Relaxed structures: amorphous Al0.9Ho0.1O0.91N0.39 on GaN

The learned potential PET-MAD made the insulator by melting and quenching. DFT then relaxed each cell, the stacks only partly.

A periodic stack with two interfaces, and hydrogen caps where the channel is cut (Al54Ga120H18Ho6N146O60), relaxed in r2SCAN:
404
Lattice="9.5674 5.5237 0 -9.5674 5.5237 0 0 0 47.4147" pbc="T T T"
Ga 4.751 2.781 0.046
Ga -6.32 5.557 0.042
Ga -3.182 5.559 0.017
Ga -4.77 2.76 0.247
Ga 0.001 5.557 0.242
Ga 6.433 5.558 0.154
N 0.054 7.434 0.432
N 1.596 4.577 0.541
N -0.069 1.833 0.592
N 3.136 1.888 0.646
N -7.957 4.596 0.564
N 3.123 7.372 0.612
N -3.132 1.888 0.721
N -4.745 4.623 0.726
N -1.572 4.618 0.672
N 4.801 4.632 0.663
N -3.191 7.399 0.663
N -1.55 10.141 0.682
Ga -0.015 1.837 2.55
Ga 0.017 7.404 2.543
Ga 1.594 10.116 2.532
Ga 3.177 1.848 2.583
Ga -3.17 1.851 2.637
Ga -4.78 4.616 2.635
Ga -1.607 4.591 2.619
Ga 1.61 4.583 2.575
Ga 4.785 4.604 2.603
Ga -3.19 7.371 2.591
Ga 3.156 7.366 2.565
Ga -1.58 10.132 2.606
N 0 0 3.237
N -4.784 2.762 3.237
N -1.595 2.762 3.237
N 1.595 2.762 3.237
N 4.784 2.762 3.237
N -6.378 5.524 3.237
N -3.189 5.524 3.237
N 0 5.524 3.237
N 3.189 5.524 3.237
N 6.378 5.524 3.237
N -1.595 8.286 3.237
N 1.595 8.286 3.237
Ga 0 0 5.194
Ga -4.784 2.762 5.194
Ga -1.595 2.762 5.194
Ga 1.595 2.762 5.194
Ga 4.784 2.762 5.194
Ga -6.378 5.524 5.194
Ga -3.189 5.524 5.194
Ga 0 5.524 5.194
Ga 3.189 5.524 5.194
Ga 6.378 5.524 5.194
Ga -1.595 8.286 5.194
Ga 1.595 8.286 5.194
N -3.189 1.841 5.834
N 0 1.841 5.834
N 3.189 1.841 5.834
N -7.973 4.603 5.834
N -4.784 4.603 5.834
N -1.595 4.603 5.834
N 1.595 4.603 5.834
N 4.784 4.603 5.834
N 7.973 4.603 5.834
N -3.189 7.365 5.834
N 0 7.365 5.834
N 3.189 7.365 5.834
Ga -3.189 1.841 7.792
Ga 0 1.841 7.792
Ga 3.189 1.841 7.792
Ga -7.973 4.603 7.792
Ga -4.784 4.603 7.792
Ga -1.595 4.603 7.792
Ga 1.595 4.603 7.792
Ga 4.784 4.603 7.792
Ga 7.973 4.603 7.792
Ga -3.189 7.365 7.792
Ga 0 7.365 7.792
Ga 3.189 7.365 7.792
N 0 0 8.432
N -4.784 2.762 8.432
N -1.595 2.762 8.432
N 1.595 2.762 8.432
N 4.784 2.762 8.432
N -6.378 5.524 8.432
N -3.189 5.524 8.432
N 0 5.524 8.432
N 3.189 5.524 8.432
N 6.378 5.524 8.432
N -1.595 8.286 8.432
N 1.595 8.286 8.432
Ga 0 0 10.389
Ga -4.784 2.762 10.389
Ga -1.595 2.762 10.389
Ga 1.595 2.762 10.389
Ga 4.784 2.762 10.389
Ga -6.378 5.524 10.389
Ga -3.189 5.524 10.389
Ga 0 5.524 10.389
Ga 3.189 5.524 10.389
Ga 6.378 5.524 10.389
Ga -1.595 8.286 10.389
Ga 1.595 8.286 10.389
N -3.189 1.841 11.029
N 0 1.841 11.029
N 3.189 1.841 11.029
N -7.973 4.603 11.029
N -4.784 4.603 11.029
N -1.595 4.603 11.029
N 1.595 4.603 11.029
N 4.784 4.603 11.029
N 7.973 4.603 11.029
N -3.189 7.365 11.029
N 0 7.365 11.029
N 3.189 7.365 11.029
H -3.189 1.841 12.049
H 0 1.841 12.049
H 3.189 1.841 12.049
H -7.973 4.603 12.049
H -1.595 4.603 12.049
H 4.784 4.603 12.049
H -3.189 7.365 12.049
H 0 7.365 12.049
H 3.189 7.365 12.049
H -3.189 1.841 16.009
H 0 1.841 16.009
H 3.189 1.841 16.009
H -7.973 4.603 16.009
H -1.595 4.603 16.009
H 4.784 4.603 16.009
H -3.189 7.365 16.009
H 0 7.365 16.009
H 3.189 7.365 16.009
N -3.189 1.841 17.029
N 0 1.841 17.029
N 3.189 1.841 17.029
N -7.973 4.603 17.029
N -4.784 4.603 17.029
N -1.595 4.603 17.029
N 1.595 4.603 17.029
N 4.784 4.603 17.029
N 7.973 4.603 17.029
N -3.189 7.365 17.029
N 0 7.365 17.029
N 3.189 7.365 17.029
Ga 0 0 17.669
Ga -4.784 2.762 17.669
Ga -1.595 2.762 17.669
Ga 1.595 2.762 17.669
Ga 4.784 2.762 17.669
Ga -6.378 5.524 17.669
Ga -3.189 5.524 17.669
Ga 0 5.524 17.669
Ga 3.189 5.524 17.669
Ga 6.378 5.524 17.669
Ga -1.595 8.286 17.669
Ga 1.595 8.286 17.669
N 0 0 19.626
N -4.784 2.762 19.626
N -1.595 2.762 19.626
N 1.595 2.762 19.626
N 4.784 2.762 19.626
N -6.378 5.524 19.626
N -3.189 5.524 19.626
N 0 5.524 19.626
N 3.189 5.524 19.626
N 6.378 5.524 19.626
N -1.595 8.286 19.626
N 1.595 8.286 19.626
Ga -3.189 1.841 20.266
Ga 0 1.841 20.266
Ga 3.189 1.841 20.266
Ga -7.973 4.603 20.266
Ga -4.784 4.603 20.266
Ga -1.595 4.603 20.266
Ga 1.595 4.603 20.266
Ga 4.784 4.603 20.266
Ga 7.973 4.603 20.266
Ga -3.189 7.365 20.266
Ga 0 7.365 20.266
Ga 3.189 7.365 20.266
N -3.189 1.841 22.223
N 0 1.841 22.223
N 3.189 1.841 22.223
N -7.973 4.603 22.223
N -4.784 4.603 22.223
N -1.595 4.603 22.223
N 1.595 4.603 22.223
N 4.784 4.603 22.223
N 7.973 4.603 22.223
N -3.189 7.365 22.223
N 0 7.365 22.223
N 3.189 7.365 22.223
Ga 0 0 22.863
Ga -4.784 2.762 22.863
Ga -1.595 2.762 22.863
Ga 1.595 2.762 22.863
Ga 4.784 2.762 22.863
Ga -6.378 5.524 22.863
Ga -3.189 5.524 22.863
Ga 0 5.524 22.863
Ga 3.189 5.524 22.863
Ga 6.378 5.524 22.863
Ga -1.595 8.286 22.863
Ga 1.595 8.286 22.863
N 0 0 24.82
N -4.784 2.762 24.82
N -1.595 2.762 24.82
N 1.595 2.762 24.82
N 4.784 2.762 24.82
N -6.378 5.524 24.82
N -3.189 5.524 24.82
N 0 5.524 24.82
N 3.189 5.524 24.82
N 6.378 5.524 24.82
N -1.595 8.286 24.82
N 1.595 8.286 24.82
Ga 3.19 1.851 25.418
Ga 1.584 4.603 25.441
Ga 1.573 10.125 25.436
Ga -3.186 1.842 25.541
Ga -0.013 1.838 25.467
Ga -4.757 4.575 25.453
Ga -1.593 4.592 25.478
Ga 4.79 4.601 25.489
Ga -3.184 7.365 25.467
Ga -0.003 7.363 25.479
Ga 3.197 7.39 25.483
Ga -1.598 10.124 25.505
N -6.392 7.35 27.348
N -0.017 1.833 27.396
N -4.716 4.522 27.4
N -1.593 4.583 27.422
N 1.557 4.588 27.398
N -0.007 7.338 27.447
N -3.186 7.355 27.405
N 3.19 7.42 27.437
N 1.557 10.137 27.359
N 4.753 4.585 27.462
N 6.396 7.342 27.52
N -1.605 10.092 27.473
Ga -6.337 5.473 27.784
Ga 3.149 5.559 27.934
Ga 1.584 2.725 27.952
Ga -3.177 5.514 28.024
Ga -0.027 0.02 28.103
Ga -0.041 5.504 28.054
Ga -4.808 8.222 28.071
Ga -1.603 8.244 28.12
Ga 1.548 8.331 28.076
Ga -1.562 2.757 28.227
Ga 6.373 5.495 28.188
Ga 4.817 8.24 28.262
O -6.233 5.29 29.598
O 2.613 5.808 29.729
O 1.566 2.91 29.867
O -2.97 5.551 29.882
N -4.795 7.891 29.934
N 0.148 0.162 30.017
O -1.573 8.048 29.998
N 1.508 8.557 29.995
N -1.275 2.916 30.072
N 6.296 5.244 30.07
O -0.033 5.391 30.076
N 4.669 7.904 30.228
Al 1.54 4.58 30.426
Al -7.794 4.829 30.353
Al 2.889 7.49 30.532
Al 0.152 1.949 30.645
Al 5.237 3.868 30.837
Al -1.806 4.539 30.822
Al -5.749 6.536 30.751
Al -3.092 7.091 30.943
Al 5.39 6.425 31.157
Ho -1.521 10.101 31.234
Ho 0.117 7.271 31.396
O -7.323 6.143 31.503
O 4.264 5.078 31.62
Al -4.495 3.332 31.878
O -3.187 8.654 31.928
O -1.788 6.211 32.04
O -4.577 6.328 32.042
O -2.762 3.715 32.099
O 2.257 7.009 32.119
O 1.73 4.529 32.188
O -6.019 3.977 32.331
O 0.457 2.222 32.526
Al 3.07 5.596 32.776
O 7.982 6.075 32.847
N 5.4 7.259 32.891
Al -8.012 6.402 33.046
O -0.815 8.46 33.03
Al -2.347 2.184 33.096
Al 1.551 3.33 33.426
O 2.855 2.12 33.576
Al -1.973 7.152 33.609
Al -5.116 6.678 33.706
Al -6.658 4.008 33.94
N -8.231 5.038 34.166
N 3.735 5.189 34.425
N -3.692 7.48 34.532
Ho -0.932 10.143 34.544
O -1.862 3.106 34.556
Al 4.599 6.956 34.606
O -5.767 5.422 34.797
O 1.053 4.106 34.91
O 3.22 8.1 34.876
Al 5.072 3.759 35.065
N -1.218 6.138 35.12
Al -0.7 4.3 35.322
O 6.565 4.628 35.257
Al -7.356 5.731 35.742
Al 2.609 4.793 35.899
Al -2.952 6.467 35.958
Al -2.812 3.053 36.148
N 5.45 7.323 36.221
O 1.667 1.759 36.333
O 8.89 5.887 36.324
O -0.191 8.62 36.267
Al -0.067 6.864 36.493
O -3.165 4.812 36.606
O 1.687 6.22 36.551
N 4.137 3.918 36.752
N -1.048 3.362 37.02
Al 0.074 1.807 37.091
N -7.555 4.551 37.182
Ho 6.182 5.428 37.216
Ho 3.019 7.984 37.194
O -3.182 7.613 37.291
Al 0.092 10.053 37.317
Al -1.897 4.766 38.016
Al -4.801 8.15 37.965
N -0.924 6.352 38.121
O -5.552 6.561 38.342
O -1.48 9.915 38.267
Al -7.225 5.718 38.586
N 0.464 0.837 38.745
Al -2.075 8.192 38.671
O 6.91 6.805 38.818
O -3.236 4.321 39.235
O 1.704 7.618 39.219
O 4.273 8.008 39.19
O -3.789 8.841 39.313
Al -3.588 2.54 39.63
Al -4.719 5.454 39.623
Al 8.211 5.787 39.556
Al 0.182 6.743 39.619
O -0.842 8.148 39.988
N -6.522 4.857 40.092
Al 0.691 1.901 40.212
Al 2.859 8.539 40.209
O -0.894 1.833 40.821
N 2.251 2.183 40.914
O 0.168 5.57 40.909
N 7.589 4.952 41.129
N -4.488 6.402 41.149
O -3.451 2.16 41.377
Al -6.349 6.182 41.481
Ho 5.58 3.526 41.6
Al -1.043 8.92 41.57
Al 7.534 6.606 41.951
O 3.023 8.196 41.961
O -2.288 7.775 42.052
Al -3.132 6.264 42.358
Al 4.782 8.006 42.549
Al 0.019 5.145 42.566
O 0.341 8.849 42.602
Al 2.049 2.668 42.658
O 0.433 3.429 43.118
O 3.343 3.783 43.07
O -1.758 5.211 43.102
Al 1.666 7.94 43.233
N -7.052 6.434 43.328
O 1.435 6.101 43.394
N 4.548 6.424 43.355
O -1.332 1.097 43.624
N -4.298 3.928 43.595
O 6.557 4.232 43.644
Al 3.112 5.381 43.746
O -4.058 7.069 43.68
Al -0.288 2.404 44.446
Al -2.72 4.388 44.448
Al -5.607 6.852 44.542
Al 7.813 5.052 44.663
Al -7.839 5.221 44.673
Al -3.34 8.356 44.658
Al -5.578 3.819 44.909
N 2.114 8.786 44.914
Al 5.037 6.483 45.055
O -1.586 3.209 45.4
O 0 10.845 45.438
O 1.14 2.38 45.506
N -6.168 5.473 45.621
O 3.525 5.539 45.566
O -4.875 8.202 45.628
O -1.905 8.765 45.609
O -2.942 5.605 45.672
O 6.564 5.854 45.744
O 4.835 8.076 45.855
Ga 1.716 8.384 46.977
Ga 1.521 2.694 47.265
Ga -1.618 2.823 47.309
Ga 3.208 5.527 47.377
Ga -1.628 8.334 47.37
Ga 0.012 11.037 47.357

A periodic stack with two interfaces, and hydrogen caps where the channel is cut (Al54Ga120H18Ho6N146O60), relaxed in r2SCAN:
404
Lattice="9.5674 5.5237 0 -9.5674 5.5237 0 0 0 46.7909" pbc="T T T"
Ga 1.577 2.732 0.04
Ga 1.556 8.233 0.021
Ga -0.018 5.452 0.112
Ga -4.797 8.206 0.12
Ga -1.643 8.207 0.1
Ga -0.034 10.965 0.102
N 3.229 7.335 0.425
N -0.006 1.79 0.634
N -1.607 4.491 0.607
N 1.624 4.595 0.623
N 4.738 4.57 0.577
N -3.218 7.207 0.62
N -6.419 7.3 0.626
N 6.344 7.273 0.607
N -0.026 7.302 0.678
N -1.634 10.051 0.682
N 1.561 10.059 0.675
N -4.882 4.609 0.781
Ga 4.776 4.618 2.54
Ga 3.206 7.354 2.509
Ga -0.003 1.841 2.596
Ga -4.799 4.608 2.647
Ga -1.605 4.587 2.581
Ga 1.615 4.608 2.576
Ga 7.959 4.6 2.606
Ga -6.385 7.347 2.587
Ga -3.196 7.334 2.589
Ga 6.37 7.347 2.56
Ga -0.002 7.364 2.621
Ga 1.599 10.122 2.602
N 0 0 3.237
N -4.784 2.762 3.237
N -1.595 2.762 3.237
N 1.595 2.762 3.237
N 4.784 2.762 3.237
N -6.378 5.524 3.237
N -3.189 5.524 3.237
N 0 5.524 3.237
N 3.189 5.524 3.237
N 6.378 5.524 3.237
N -1.595 8.286 3.237
N 1.595 8.286 3.237
Ga 0 0 5.194
Ga -4.784 2.762 5.194
Ga -1.595 2.762 5.194
Ga 1.595 2.762 5.194
Ga 4.784 2.762 5.194
Ga -6.378 5.524 5.194
Ga -3.189 5.524 5.194
Ga 0 5.524 5.194
Ga 3.189 5.524 5.194
Ga 6.378 5.524 5.194
Ga -1.595 8.286 5.194
Ga 1.595 8.286 5.194
N -3.189 1.841 5.835
N 0 1.841 5.835
N 3.189 1.841 5.835
N -7.973 4.603 5.835
N -4.784 4.603 5.835
N -1.595 4.603 5.835
N 1.595 4.603 5.835
N 4.784 4.603 5.835
N 7.973 4.603 5.835
N -3.189 7.365 5.835
N 0 7.365 5.835
N 3.189 7.365 5.835
Ga -3.189 1.841 7.792
Ga 0 1.841 7.792
Ga 3.189 1.841 7.792
Ga -7.973 4.603 7.792
Ga -4.784 4.603 7.792
Ga -1.595 4.603 7.792
Ga 1.595 4.603 7.792
Ga 4.784 4.603 7.792
Ga 7.973 4.603 7.792
Ga -3.189 7.365 7.792
Ga 0 7.365 7.792
Ga 3.189 7.365 7.792
N 0 0 8.432
N -4.784 2.762 8.432
N -1.595 2.762 8.432
N 1.595 2.762 8.432
N 4.784 2.762 8.432
N -6.378 5.524 8.432
N -3.189 5.524 8.432
N 0 5.524 8.432
N 3.189 5.524 8.432
N 6.378 5.524 8.432
N -1.595 8.286 8.432
N 1.595 8.286 8.432
Ga 0 0 10.389
Ga -4.784 2.762 10.389
Ga -1.595 2.762 10.389
Ga 1.595 2.762 10.389
Ga 4.784 2.762 10.389
Ga -6.378 5.524 10.389
Ga -3.189 5.524 10.389
Ga 0 5.524 10.389
Ga 3.189 5.524 10.389
Ga 6.378 5.524 10.389
Ga -1.595 8.286 10.389
Ga 1.595 8.286 10.389
N -3.189 1.841 11.029
N 0 1.841 11.029
N 3.189 1.841 11.029
N -7.973 4.603 11.029
N -4.784 4.603 11.029
N -1.595 4.603 11.029
N 1.595 4.603 11.029
N 4.784 4.603 11.029
N 7.973 4.603 11.029
N -3.189 7.365 11.029
N 0 7.365 11.029
N 3.189 7.365 11.029
H -3.189 1.841 12.049
H 0 1.841 12.049
H 3.189 1.841 12.049
H -7.973 4.603 12.049
H -1.595 4.603 12.049
H 4.784 4.603 12.049
H -3.189 7.365 12.049
H 0 7.365 12.049
H 3.189 7.365 12.049
H -3.189 1.841 16.009
H 0 1.841 16.009
H 3.189 1.841 16.009
H -7.973 4.603 16.009
H -1.595 4.603 16.009
H 4.784 4.603 16.009
H -3.189 7.365 16.009
H 0 7.365 16.009
H 3.189 7.365 16.009
N -3.189 1.841 17.029
N 0 1.841 17.029
N 3.189 1.841 17.029
N -7.973 4.603 17.029
N -4.784 4.603 17.029
N -1.595 4.603 17.029
N 1.595 4.603 17.029
N 4.784 4.603 17.029
N 7.973 4.603 17.029
N -3.189 7.365 17.029
N 0 7.365 17.029
N 3.189 7.365 17.029
Ga 0 0 17.669
Ga -4.784 2.762 17.669
Ga -1.595 2.762 17.669
Ga 1.595 2.762 17.669
Ga 4.784 2.762 17.669
Ga -6.378 5.524 17.669
Ga -3.189 5.524 17.669
Ga 0 5.524 17.669
Ga 3.189 5.524 17.669
Ga 6.378 5.524 17.669
Ga -1.595 8.286 17.669
Ga 1.595 8.286 17.669
N 0 0 19.626
N -4.784 2.762 19.626
N -1.595 2.762 19.626
N 1.595 2.762 19.626
N 4.784 2.762 19.626
N -6.378 5.524 19.626
N -3.189 5.524 19.626
N 0 5.524 19.626
N 3.189 5.524 19.626
N 6.378 5.524 19.626
N -1.595 8.286 19.626
N 1.595 8.286 19.626
Ga -3.189 1.841 20.266
Ga 0 1.841 20.266
Ga 3.189 1.841 20.266
Ga -7.973 4.603 20.266
Ga -4.784 4.603 20.266
Ga -1.595 4.603 20.266
Ga 1.595 4.603 20.266
Ga 4.784 4.603 20.266
Ga 7.973 4.603 20.266
Ga -3.189 7.365 20.266
Ga 0 7.365 20.266
Ga 3.189 7.365 20.266
N -3.189 1.841 22.223
N 0 1.841 22.223
N 3.189 1.841 22.223
N -7.973 4.603 22.223
N -4.784 4.603 22.223
N -1.595 4.603 22.223
N 1.595 4.603 22.223
N 4.784 4.603 22.223
N 7.973 4.603 22.223
N -3.189 7.365 22.223
N 0 7.365 22.223
N 3.189 7.365 22.223
Ga 0 0 22.863
Ga -4.784 2.762 22.863
Ga -1.595 2.762 22.863
Ga 1.595 2.762 22.863
Ga 4.784 2.762 22.863
Ga -6.378 5.524 22.863
Ga -3.189 5.524 22.863
Ga 0 5.524 22.863
Ga 3.189 5.524 22.863
Ga 6.378 5.524 22.863
Ga -1.595 8.286 22.863
Ga 1.595 8.286 22.863
N 0 0 24.82
N -4.784 2.762 24.82
N -1.595 2.762 24.82
N 1.595 2.762 24.82
N 4.784 2.762 24.82
N -6.378 5.524 24.82
N -3.189 5.524 24.82
N 0 5.524 24.82
N 3.189 5.524 24.82
N 6.378 5.524 24.82
N -1.595 8.286 24.82
N 1.595 8.286 24.82
Ga -3.182 1.837 25.433
Ga 0.007 1.847 25.444
Ga -7.97 4.606 25.446
Ga 3.191 1.862 25.495
Ga -4.775 4.621 25.471
Ga -1.591 4.626 25.458
Ga 1.604 4.609 25.483
Ga 4.786 4.604 25.494
Ga -3.192 7.382 25.509
Ga 0.001 7.377 25.483
Ga 3.184 7.366 25.456
Ga -1.592 10.123 25.455
N -3.158 1.865 27.37
N 0.014 1.892 27.362
N 3.208 1.924 27.45
N 7.996 4.619 27.394
N -7.938 4.657 27.373
N -1.559 4.717 27.4
N 1.672 4.67 27.433
N 0.034 7.442 27.43
N 3.217 7.42 27.407
N -4.733 4.676 27.466
N 4.825 4.658 27.473
N -3.189 7.443 27.493
Ga -1.57 2.858 27.949
Ga 0.021 0.045 27.989
Ga -4.737 2.81 27.95
Ga -6.363 5.601 28.023
Ga 6.445 5.554 28.033
Ga 1.584 2.83 28.121
Ga -3.139 5.613 28.105
Ga 0.09 5.595 28.084
Ga 3.252 5.604 28.094
Ga -1.558 8.336 28.137
Ga 1.641 8.365 28.066
Ga 4.77 2.839 28.224
N -1.668 2.958 29.836
O 4.938 8.109 29.808
N 0.021 0.053 29.901
O -6.577 5.625 29.855
N 1.295 2.834 29.973
N 0.11 5.681 29.975
O 6.757 5.703 29.952
O 3.541 5.859 29.999
N 1.752 8.43 30.017
O -2.875 5.851 30.064
N -1.501 8.403 30.123
N 4.808 2.916 30.167
Al -3.085 1.931 30.418
Al -0.183 1.887 30.383
Al -7.961 4.746 30.526
Al -1.48 4.76 30.582
Al 0.174 7.458 30.601
Al 3.42 7.623 30.649
Al -3.148 7.583 30.699
Al -1.388 10.216 30.694
Al 1.01 4.349 31.093
Al 4.16 4.526 31.078
Ho 2.951 1.826 31.24
O 2.615 4.087 31.835
O -0.299 1.882 32.132
O -2.915 2.004 32.112
N -0.641 4.458 32.204
O -7.954 5.493 32.154
O 0.523 7.448 32.314
N 3.695 7.902 32.419
O 5.2 4.783 32.503
O -3.281 7.86 32.51
N -1.146 10.173 32.63
Al -1.566 2.972 33.012
Al 6.748 4.007 33.033
O -5.684 6.317 32.989
Al 0.089 0.595 33.192
Al 2.07 7.794 33.187
Al 5.357 7.906 33.285
Al -6.985 5.276 33.814
Al -4.565 7.388 33.758
N -3.081 3.772 33.922
Ho -0.302 5.978 33.904
O 1.485 9.268 34.002
Al -0.295 9.174 34.108
Al 4.749 4.96 34.337
O 1.847 6.469 34.302
O 4.061 3.192 34.448
O 5.594 6.565 34.436
O 1.365 0.915 34.481
O -1.131 7.801 34.725
N -1.119 1.98 34.758
O 6.427 4.293 34.775
Al -4.081 4.893 34.912
O -3.694 6.612 35.035
O -5.841 4.733 35.096
Al 7.253 6.042 35.202
O -0.689 10.458 35.317
O -0.697 4.686 35.546
Al -1.996 3.454 35.64
Al 0.49 1.717 35.839
O 3.739 5.178 35.847
Al 2.604 6.553 35.871
Al 3.376 3.393 36.136
O 1.553 3.151 36.289
O -3.403 4.223 36.392
O 3.577 7.814 36.463
Ho -2.706 8.086 36.473
Al -6.302 3.979 36.704
O 1.279 5.982 36.849
Al 0.333 4.38 36.947
O 6.908 6.301 36.899
Al 0.017 10.265 36.955
O 1.629 9.768 37.11
N 4.592 3.112 37.455
O -1.343 3.303 37.54
N 0.101 0.975 37.645
O -1.042 9.08 37.697
O -5.329 4.869 37.909
Al -3.577 5.057 37.873
Ho 5.019 5.598 37.925
O -2.591 6.558 38.009
Al -1.661 1.602 38.213
Al 1.467 6.16 38.579
O 0.389 4.721 38.71
N 3.218 6.312 39.108
Al 1.191 0.734 39.18
Al 4.208 2.76 39.255
Al -0.414 8.795 39.33
Al -1.282 4.339 39.382
O 6.578 6.567 39.384
O 0.949 7.665 39.441
O -6.641 6.392 39.486
N -3.297 4.672 39.629
Al -5.388 5.093 39.729
O 5.089 4.326 39.763
Al -2.532 6.689 39.876
O 0.231 10.363 39.94
O -1.332 2.772 40.135
O 2.841 3.596 40.231
O -1.873 8.379 40.188
O -5.839 3.459 40.347
O -4.309 7.141 40.306
Al 2.578 7.654 40.306
O -1.04 5.766 40.48
Al 3.607 5.23 40.568
Ho -3.662 2.723 40.731
O 0.844 1.622 40.855
Ho 6.688 4.679 41.157
Al 1.904 2.907 41.528
Al -9.246 5.544 41.608
Al 0.358 5.842 41.683
N 2.287 6.35 41.676
Al -0.84 2.529 41.839
O 4.848 5.844 41.831
Al -4.596 7.203 42.111
N 8.324 6.156 42.335
N 0.55 3.958 42.369
O -2.427 3.121 42.493
N -7.985 4.86 42.608
N -4.889 5.466 42.598
O -3.479 8.525 42.62
N 3.214 2.284 42.689
O -0.309 7.046 42.703
Al -6.624 5.97 43.061
Al 3.646 6.425 43.055
O 4.626 7.964 43.584
Al -5.078 4.315 44.011
Al -3.082 2.785 44.054
Al 1.13 4.49 44.095
Al 3.365 3.284 44.223
Al 8.125 5.965 44.167
Al -3.167 8.884 44.309
Al 1.354 9.934 44.317
N 3.003 5.178 44.422
Al -0.27 7.231 44.353
N 6.619 5.107 44.774
O -1.687 2.092 44.92
N -6.561 5.089 44.873
O 1.704 2.991 44.983
O 0.053 5.574 45.023
O -1.774 7.94 45.013
O -4.723 8.277 45.038
O 1.067 8.282 44.969
O -0.002 10.864 45.031
N -3.743 4.002 45.278
Ga 3.184 5.466 46.471
Ga 6.359 5.422 46.622
Ga -4.692 2.874 46.748
Ga -3.273 5.284 46.724
Ga -6.421 5.447 46.725
Ga -1.623 2.628 46.753
